Relaxed structures: P-4m2 AlInAs2(112) [zincblende (110)] on P63/mmc BaAgSb(11-20)

3 cells of AlInAs2(112) on 2 of BaAgSb(11-20), with [11-1] along [1-100]; the film is strained by +4.9% and +1.0% in the plane and −2.1% along its normal. The learned potential PET-MAD placed the film on the substrate, for up to three pairs of terminations. DFT then relaxed up to 6 Å on each side of the interface, with the rest of the substrate held and the rest of the film rigid, and the same atoms of each slab alone.

The interface (40 Ag, 33 Al, 66 As, 40 Ba, 33 In and 40 Sb atoms), relaxed in r2SCAN+rVV10:
252
Lattice="8.3902 0 0 0 18.4167 0 0 0 60.48" pbc="T T F"
Sb 6.798 2.305 7.837
Sb 1.597 6.904 7.836
Sb 6.798 11.514 7.837
Sb 1.597 16.113 7.836
Ba 4.194 4.605 8.015
Ba 4.199 9.206 8.01
Ba 4.194 13.814 8.015
Ba 4.199 18.414 8.01
Ag 1.056 2.3 8.274
Ag 7.335 6.891 8.27
Ag 1.056 11.509 8.274
Ag 7.335 16.099 8.27
Sb 2.853 2.299 10.353
Ag 5.689 2.302 10.365
Ba 0 4.602 10.377
Ag 2.705 6.908 10.368
Sb 5.541 6.906 10.353
Ba 8.387 9.206 10.368
Sb 2.853 11.507 10.353
Ag 5.689 11.51 10.365
Ba 0 13.81 10.377
Ag 2.705 16.116 10.368
Sb 5.541 16.114 10.353
Ba 8.387 18.414 10.368
Ba 4.195 0 12.8
Ag 1.398 2.302 12.8
Sb 6.992 2.302 12.8
Ba 4.195 4.604 12.8
Sb 1.398 6.906 12.8
Ag 6.992 6.906 12.8
Ba 4.195 9.208 12.8
Ag 1.398 11.51 12.8
Sb 6.992 11.51 12.8
Ba 4.195 13.812 12.8
Sb 1.398 16.115 12.8
Ag 6.992 16.115 12.8
Ba 0 0 15.222
Sb 2.797 2.302 15.222
Ag 5.593 2.302 15.222
Ba 0 4.604 15.222
Ag 2.797 6.906 15.222
Sb 5.593 6.906 15.222
Ba 0 9.208 15.222
Sb 2.797 11.51 15.222
Ag 5.593 11.51 15.222
Ba 0 13.812 15.222
Ag 2.797 16.115 15.222
Sb 5.593 16.115 15.222
Ba 4.195 0 17.644
Ag 1.398 2.302 17.644
Sb 6.992 2.302 17.644
Ba 4.195 4.604 17.644
Sb 1.398 6.906 17.644
Ag 6.992 6.906 17.644
Ba 4.195 9.208 17.644
Ag 1.398 11.51 17.644
Sb 6.992 11.51 17.644
Ba 4.195 13.812 17.644
Sb 1.398 16.115 17.644
Ag 6.992 16.115 17.644
Ba 0 0 20.066
Sb 2.797 2.302 20.066
Ag 5.593 2.302 20.066
Ba 0 4.604 20.066
Ag 2.797 6.906 20.066
Sb 5.593 6.906 20.066
Ba 0 9.208 20.066
Sb 2.797 11.51 20.066
Ag 5.593 11.51 20.066
Ba 0 13.812 20.066
Ag 2.797 16.115 20.066
Sb 5.593 16.115 20.066
Ba 4.195 0 22.488
Ag 1.398 2.302 22.488
Sb 6.992 2.302 22.488
Ba 4.195 4.604 22.488
Sb 1.398 6.906 22.488
Ag 6.992 6.906 22.488
Ba 4.195 9.208 22.488
Ag 1.398 11.51 22.488
Sb 6.992 11.51 22.488
Ba 4.195 13.812 22.488
Sb 1.398 16.115 22.488
Ag 6.992 16.115 22.488
Ba 0 0 24.91
Sb 2.797 2.302 24.91
Ag 5.593 2.302 24.91
Ba 0 4.604 24.91
Ag 2.797 6.906 24.91
Sb 5.593 6.906 24.91
Ba 0 9.208 24.91
Sb 2.797 11.51 24.91
Ag 5.593 11.51 24.91
Ba 0 13.812 24.91
Ag 2.797 16.115 24.91
Sb 5.593 16.115 24.91
Ba 4.098 9.236 27.176
Ag 1.412 2.259 27.304
Sb 6.959 2.36 27.26
Ag 1.364 11.649 27.279
Sb 1.409 15.951 27.309
Ag 6.962 16.029 27.332
Ba 4.208 4.571 27.446
Sb 1.375 6.838 27.398
Ag 6.933 6.96 27.427
Sb 7.024 11.586 27.363
Ba 4.27 13.856 27.367
Ba 4.197 18.393 27.375
Ba 8.319 18.322 29.201
Sb 2.983 11.657 29.485
Ag 5.667 10.758 29.615
Ba 8.237 4.364 29.731
Sb 2.818 2.244 29.772
Ag 2.891 6.781 29.77
Ba 0.325 9.3 29.825
Ba 0.081 13.824 29.843
Ag 5.624 2.222 29.873
Sb 5.602 7.706 29.851
Sb 5.447 15.938 29.947
Ag 2.673 16.297 29.851
Al 3.19 0.587 31.892
As 1.232 17.514 31.876
In 7.227 1.158 31.967
As 5.444 4.786 32.048
As 1.438 5.776 31.977
As 5.213 11.157 32.138
Al 3.175 12.551 32.096
As 5.346 17.585 32.073
In 7.204 6.751 32.216
As 0.951 11.467 32.158
Al 3.757 6.598 32.28
In 7.159 12.476 33.077
As 3.37 14.432 33.828
As 3.405 2.163 33.91
In 1.302 3.803 33.956
As 3.475 8.352 34.03
In 1.261 16.04 34.01
Al 5.308 16.038 34.033
In 1.194 9.77 34.148
Al 5.441 3.627 34.175
Al 5.413 9.858 34.211
As 7.497 2.251 34.307
As 7.366 8.331 34.285
As 7.37 14.682 34.323
As 5.434 17.582 36.022
In 3.246 0.686 36.1
As 5.466 5.266 36.066
As 5.494 11.474 36.098
In 3.29 12.981 36.072
Al 7.511 0.617 36.154
As 1.116 5.26 36.184
Al 7.486 6.741 36.179
In 3.285 6.771 36.151
As 1.137 11.411 36.229
Al 7.521 12.96 36.192
As 1.115 17.522 36.206
As 7.586 2.21 38.094
As 7.586 8.349 38.094
As 7.586 14.488 38.094
Al 1.195 3.737 38.172
In 5.396 3.716 38.178
Al 1.195 9.876 38.172
In 5.396 9.855 38.178
Al 1.195 16.014 38.172
In 5.396 15.994 38.178
As 3.199 2.221 38.257
As 3.199 8.36 38.257
As 3.199 14.498 38.257
As 1.278 5.28 40.128
As 1.278 11.419 40.128
As 1.278 17.558 40.128
In 7.478 0.647 40.213
Al 3.277 0.667 40.207
Al 3.277 6.806 40.207
In 7.478 6.785 40.213
Al 3.277 12.945 40.207
In 7.478 12.924 40.213
As 5.281 5.29 40.292
As 5.281 11.429 40.292
As 5.281 17.568 40.292
As 3.36 2.21 42.163
In 1.17 3.716 42.247
Al 5.359 3.737 42.241
As 3.36 8.349 42.163
In 1.17 9.855 42.247
Al 5.359 9.876 42.241
As 3.36 14.488 42.163
In 1.17 15.994 42.247
Al 5.359 16.014 42.241
As 7.363 2.221 42.326
As 7.363 8.36 42.326
As 7.363 14.498 42.326
As 5.441 5.28 44.197
As 5.441 11.419 44.197
As 5.441 17.558 44.197
In 3.252 0.647 44.281
Al 7.441 0.667 44.275
In 3.252 6.785 44.281
Al 7.441 6.806 44.275
In 3.252 12.924 44.281
Al 7.441 12.945 44.275
As 1.055 5.29 44.36
As 1.055 11.429 44.36
As 1.055 17.568 44.36
As 7.524 2.21 46.231
As 7.524 8.349 46.231
As 7.524 14.488 46.231
Al 1.133 3.737 46.31
In 5.334 3.716 46.316
Al 1.133 9.876 46.31
In 5.334 9.855 46.316
Al 1.133 16.014 46.31
In 5.334 15.994 46.316
As 3.137 2.221 46.395
As 3.137 8.36 46.395
As 3.137 14.498 46.395
In 7.429 0.623 48.325
Al 3.212 0.661 48.321
As 1.224 5.245 48.287
Al 3.212 6.8 48.321
In 7.429 6.762 48.325
As 1.224 11.384 48.287
Al 3.212 12.938 48.321
In 7.429 12.901 48.325
As 1.224 17.523 48.287
As 5.219 5.273 48.439
As 5.219 11.412 48.439
As 5.219 17.551 48.439
As 3.299 2.231 50.279
As 3.299 8.37 50.279
As 3.299 14.509 50.279
Al 5.303 3.736 50.429
Al 5.303 9.875 50.429
Al 5.303 16.014 50.429
As 7.3 2.23 50.456
In 1.101 3.729 50.489
As 7.3 8.369 50.456
In 1.101 9.868 50.489
As 7.3 14.508 50.456
In 1.101 16.007 50.489
In 3.226 0.227 51.942
Al 7.356 0.249 51.884
In 3.226 6.366 51.942
Al 7.356 6.388 51.884
In 3.226 12.505 51.942
Al 7.356 12.527 51.884
As 5.415 5.046 52.517
As 5.415 11.185 52.517
As 5.415 17.324 52.517
As 0.972 5.249 52.67
As 0.972 11.388 52.67
As 0.972 17.527 52.67

The strained slab of P-4m2 AlInAs2(112) [zincblende (110)] alone (33 Al, 66 As and 33 In atoms), relaxed in r2SCAN+rVV10:
132
Lattice="8.3902 0 0 0 18.4167 0 0 0 34.56" pbc="T T F"
As 1.351 5.239 6.855
As 1.351 11.378 6.854
As 1.351 17.517 6.854
As 5.287 5.04 6.989
As 5.287 11.179 6.989
As 5.287 17.317 6.989
In 7.481 0.213 7.562
In 7.481 6.352 7.562
In 7.481 12.491 7.562
Al 3.354 0.231 7.666
Al 3.354 6.37 7.666
Al 3.354 12.509 7.666
In 1.212 3.723 9.028
In 1.212 9.862 9.028
In 1.212 16.001 9.028
As 3.411 2.229 9.069
Al 5.412 3.742 9.089
As 3.412 8.368 9.069
Al 5.412 9.881 9.089
As 3.411 14.507 9.069
Al 5.412 16.02 9.089
As 7.41 2.228 9.23
As 7.41 8.367 9.23
As 7.41 14.506 9.23
As 5.498 5.273 11.089
As 5.498 11.412 11.089
As 5.498 17.55 11.089
In 3.286 0.625 11.201
Al 7.503 0.661 11.195
As 1.098 5.247 11.228
In 3.286 6.763 11.201
Al 7.503 6.8 11.195
As 1.098 11.386 11.228
In 3.286 12.903 11.201
Al 7.503 12.939 11.195
As 1.098 17.525 11.228
As 7.578 2.209 13.13
As 7.578 8.348 13.13
As 7.578 14.487 13.13
Al 1.188 3.735 13.209
In 5.389 3.715 13.215
Al 1.188 9.874 13.209
In 5.389 9.854 13.215
Al 1.188 16.013 13.209
In 5.389 15.993 13.215
As 3.191 2.219 13.294
As 3.191 8.358 13.294
As 3.191 14.497 13.294
In 7.471 0.645 15.249
Al 3.27 0.666 15.243
As 1.27 5.279 15.165
Al 3.27 6.805 15.243
In 7.471 6.784 15.249
As 1.27 11.417 15.165
Al 3.27 12.944 15.243
In 7.471 12.923 15.249
As 1.27 17.556 15.165
As 5.273 5.289 15.328
As 5.273 11.428 15.328
As 5.273 17.567 15.328
As 3.352 2.209 17.199
As 3.352 8.348 17.199
As 3.352 14.487 17.199
In 1.163 3.715 17.284
Al 5.352 3.735 17.278
In 1.163 9.854 17.284
Al 5.352 9.874 17.278
In 1.163 15.993 17.284
Al 5.352 16.013 17.278
As 7.355 2.219 17.363
As 7.355 8.358 17.363
As 7.355 14.497 17.363
As 5.434 5.279 19.233
As 5.434 11.417 19.233
As 5.434 17.556 19.233
In 3.244 0.645 19.318
Al 7.434 0.666 19.312
In 3.244 6.784 19.318
Al 7.434 6.805 19.312
In 3.244 12.923 19.318
Al 7.434 12.944 19.312
As 1.047 5.289 19.397
As 1.047 11.428 19.397
As 1.047 17.567 19.397
As 7.516 2.209 21.268
Al 1.126 3.735 21.346
As 7.516 8.348 21.268
Al 1.126 9.874 21.346
As 7.516 14.487 21.268
Al 1.126 16.013 21.346
As 3.129 2.219 21.431
In 5.327 3.715 21.352
As 3.129 8.358 21.431
In 5.327 9.854 21.352
As 3.129 14.497 21.431
In 5.327 15.993 21.352
As 1.216 5.244 23.323
As 1.216 11.383 23.323
As 1.216 17.522 23.323
In 7.421 0.622 23.361
Al 3.204 0.659 23.357
Al 3.204 6.798 23.357
In 7.421 6.761 23.361
Al 3.204 12.937 23.357
In 7.421 12.9 23.361
As 5.212 5.272 23.476
As 5.212 11.411 23.476
As 5.212 17.55 23.476
As 3.291 2.23 25.316
As 3.291 8.369 25.316
As 3.291 14.508 25.316
As 7.292 2.229 25.492
In 1.094 3.728 25.525
Al 5.296 3.735 25.466
As 7.292 8.368 25.492
In 1.094 9.867 25.525
Al 5.296 9.874 25.466
As 7.292 14.507 25.492
In 1.094 16.006 25.525
Al 5.296 16.013 25.466
Al 7.348 0.247 26.92
Al 7.348 6.386 26.92
Al 7.348 12.525 26.92
In 3.218 0.226 26.978
In 3.218 6.365 26.978
In 3.218 12.504 26.978
As 5.407 5.045 27.554
As 5.407 11.184 27.554
As 5.407 17.322 27.554
As 0.964 5.248 27.706
As 0.964 11.387 27.706
As 0.964 17.526 27.706
